Relaxed surfaces of B3Ni2Pd16 (C2/m)

Miller indices refer to the conventional cell with roughly a = 4.9 Å, b = 8.5 Å, c = 14.7 Å, beta = 109.1°. A slab's termination, or an adsorbate's site, needn't be the most stable one. Unless it was free, the lattice is the bulk crystal's, which may come from another functional.

A (001) slab (3 B, 2 Ni and 16 Pd atoms, net moment 1.4 μB), relaxed in r2SCAN with the first 7 atoms held:
21
Lattice="4.8734 0 0 -2.4367 4.2535 0 0 0 25.843" pbc="T T F"
Pd 2.227 1.446 11.844
Pd -0.209 2.807 11.844
Pd 4.58 0 11.854
B 1.401 0 13.013
Ni 2.954 0 14.231
Pd 0.503 1.436 14.186
Pd 2.939 2.817 14.186
Pd 0.625 1.454 7.149
Pd 3.062 2.8 7.149
Pd 2.996 0 7.155
B 4.671 0 8.325
Pd 3.841 1.451 9.549
Pd 1.404 2.803 9.549
Pd 1.446 0 9.553
Ni 1.328 0 16.325
Pd 3.758 1.438 16.359
Pd 1.322 2.816 16.359
B 2.882 0 17.564
Pd 4.624 0 18.646
Pd 2.082 1.458 18.708
Pd -0.355 2.795 18.708

A (010) slab (9 B, 6 Ni and 48 Pd atoms, net moment 5.5 μB), relaxed in r2SCAN:
63
Lattice="4.8734 0 0 -0.2033 13.8561 0 0 0 25.6878" pbc="T T F"
Pd 4.033 1.211 7.118
Pd 0.637 12.646 7.118
Pd 2.467 3.571 7.154
Pd 2.203 10.285 7.154
Pd 1.073 6.193 7.327
Pd 3.597 7.663 7.327
B 0 0 8.501
Pd 1.665 1.215 8.495
Pd 4.814 3.488 8.505
Pd -0.144 10.368 8.505
Pd 3.005 12.641 8.495
B 1.568 4.67 8.563
B 3.102 9.186 8.563
Ni 3.32 5.668 8.799
Ni 1.35 8.189 8.799
Pd 4.042 1.184 9.994
Pd 2.432 3.47 10.019
Pd 2.238 10.386 10.019
Pd 0.628 12.673 9.994
Pd 0.749 5.83 10.082
Pd 3.921 8.026 10.082
Pd 1.601 1.174 11.369
Pd -0.016 3.469 11.365
Pd 4.686 10.387 11.365
Pd 3.069 12.682 11.369
Pd 3.161 5.831 11.457
Pd 1.509 8.025 11.457
B 2.437 0 12.844
Pd 4.096 1.205 12.844
Pd 2.33 3.477 12.844
B 4.059 4.59 12.844
Ni 0.744 5.828 12.844
Ni 3.926 8.028 12.844
B 0.611 9.266 12.844
Pd 2.34 10.379 12.844
Pd 0.574 12.651 12.844
Pd 3.161 5.831 14.231
Pd 1.509 8.025 14.231
Pd 1.601 1.174 14.318
Pd -0.016 3.469 14.323
Pd 4.686 10.387 14.323
Pd 3.069 12.682 14.318
Pd 0.749 5.83 15.606
Pd 3.921 8.026 15.606
Pd 4.042 1.184 15.694
Pd 2.432 3.47 15.668
Pd 2.238 10.386 15.668
Pd 0.628 12.673 15.694
Ni 3.32 5.668 16.889
Ni 1.35 8.189 16.889
B 1.568 4.67 17.125
B 3.102 9.186 17.125
B 0 0 17.187
Pd 1.665 1.215 17.193
Pd 4.814 3.488 17.183
Pd -0.144 10.368 17.183
Pd 3.005 12.641 17.193
Pd 1.073 6.193 18.361
Pd 3.597 7.663 18.361
Pd 2.467 3.571 18.534
Pd 2.203 10.285 18.534
Pd 4.033 1.211 18.57
Pd 0.637 12.646 18.57

A (110) slab (9 B, 6 Ni and 48 Pd atoms, net moment 5.4 μB), relaxed in r2SCAN:
63
Lattice="4.902 0 0 2.3214 14.4365 0 0 0 25.8704" pbc="T T F"
Pd 3.294 1.906 7.171
Pd 4.765 11.458 7.187
Pd 4.154 7.175 7.455
Pd 2.409 4.44 7.808
Pd 3.886 13.993 7.827
Ni 2.989 9.227 8.236
Pd 0.747 2.281 8.463
Pd 2.207 11.842 8.487
Pd 1.589 7.111 8.641
B 2.416 1.128 8.791
B 3.276 5.941 8.795
B 3.923 10.844 8.859
Pd 4.935 4.85 9.141
Pd 5.53 9.591 9.245
Pd 6.424 14.429 9.156
Pd 3.255 2.695 9.888
Ni 3.97 7.557 9.994
Pd 4.79 12.303 9.969
Pd 1.584 0.448 10.576
Pd 2.433 5.295 10.58
Pd 3.112 10.099 10.666
Pd 0.792 3.091 11.192
Pd 1.538 7.97 11.244
Pd 2.306 12.688 11.2
Pd 4.849 5.688 11.837
Pd 4.02 0.816 11.886
Ni 5.576 10.413 11.972
Pd 3.173 3.515 12.587
Pd 3.962 8.341 12.559
Pd 4.674 13.084 12.613
B 4.845 2.374 12.935
B 6.367 11.984 12.896
B 5.644 7.2 12.975
Pd 1.614 1.232 13.284
Pd 2.435 6.1 13.258
Pd 3.147 10.843 13.312
Ni 1.533 8.771 13.899
Pd 0.768 3.932 13.984
Pd 2.26 13.496 14.033
Pd 5.571 11.214 14.627
Pd 3.996 1.657 14.678
Pd 4.804 6.496 14.671
Pd 3.998 9.085 15.204
Pd 3.204 4.3 15.294
Pd 4.676 13.889 15.291
Pd 2.319 6.882 15.902
Ni 3.139 11.627 15.876
Pd 1.532 2.053 15.982
Pd 1.579 9.593 16.625
Pd 5.588 4.756 16.714
Pd 7.077 14.334 16.729
B 3.186 8.34 17.011
B 2.372 3.62 17.08
B 3.833 13.243 17.075
Pd 5.52 12.073 17.229
Pd 4.041 2.466 17.407
Pd 4.903 7.342 17.384
Ni 4.12 9.958 17.634
Pd 3.223 5.191 18.044
Pd 2.379 0.308 18.062
Pd 2.955 12.01 18.415
Pd 1.493 2.841 18.7
Pd 2.344 7.726 18.684

A (11-3) slab (9 B, 6 Ni and 48 Pd atoms, net moment 6 μB), relaxed in r2SCAN with the first 21 atoms held:
63
Lattice="4.902 0 0 -0.0439 16.3259 0 0 0 23.9755" pbc="T T F"
Ni 3.174 3.834 10.737
Pd 1.499 9.354 10.729
Ni 3.992 1.31 10.845
Pd 2.366 6.598 10.796
Pd 4.756 14.873 10.786
Pd 0.722 12.117 10.853
Pd 4.79 5.907 11.924
Pd 1.54 0.538 11.999
Pd 0.737 3.125 11.96
Pd 3.994 8.595 11.95
Pd 3.166 11.402 11.997
Pd 2.362 14.087 12.026
B 3.946 4.155 12.524
B 2.321 9.617 12.585
B 0.697 15.079 12.647
Pd 2.281 5.147 13.144
Pd 3.147 2.37 13.171
Pd 1.477 7.832 13.174
Pd 0.649 10.639 13.221
Pd 4.754 13.327 13.247
Pd 3.906 16.109 13.211
Pd 2.377 0.807 7.236
Pd 3.929 11.625 7.188
Pd 4.86 8.838 7.279
Pd 3.225 14.392 7.348
Ni 0.492 6.325 7.38
Ni 1.696 3.318 7.615
Pd 2.42 8.165 8.221
Pd 3.181 5.339 8.31
Pd 1.575 10.828 8.31
Pd 0.796 13.649 8.349
Pd 4.122 2.751 8.38
Pd -0.009 16.309 8.364
B 3.298 0.953 9.025
B 1.584 6.474 8.951
B 4.836 11.879 8.957
Pd 0.707 4.648 9.572
Pd 4.74 7.413 9.604
Pd 3.947 10.095 9.589
Pd 3.133 12.875 9.64
Pd 1.569 1.983 9.684
Pd 2.341 15.566 9.668
Ni 0.681 1.681 14.295
Pd 3.924 7.103 14.309
Pd 2.273 12.568 14.334
Pd 4.796 4.39 14.376
Pd 3.15 9.844 14.446
Ni 1.539 15.314 14.411
Pd 3.125 0.929 15.532
Pd 2.312 3.7 15.552
Pd 1.524 6.362 15.615
Pd 0.678 9.122 15.626
Pd 3.858 14.586 15.556
Pd 4.748 11.81 15.661
B 1.566 1.981 16.222
B 4.753 7.353 16.181
B 3.084 12.816 16.216
Pd 0.659 0.17 16.475
Pd 4.735 2.869 16.626
Pd 1.392 13.863 16.636
Pd 3.939 5.579 16.733
Pd 3.101 8.344 16.764
Pd 2.257 11.068 16.779
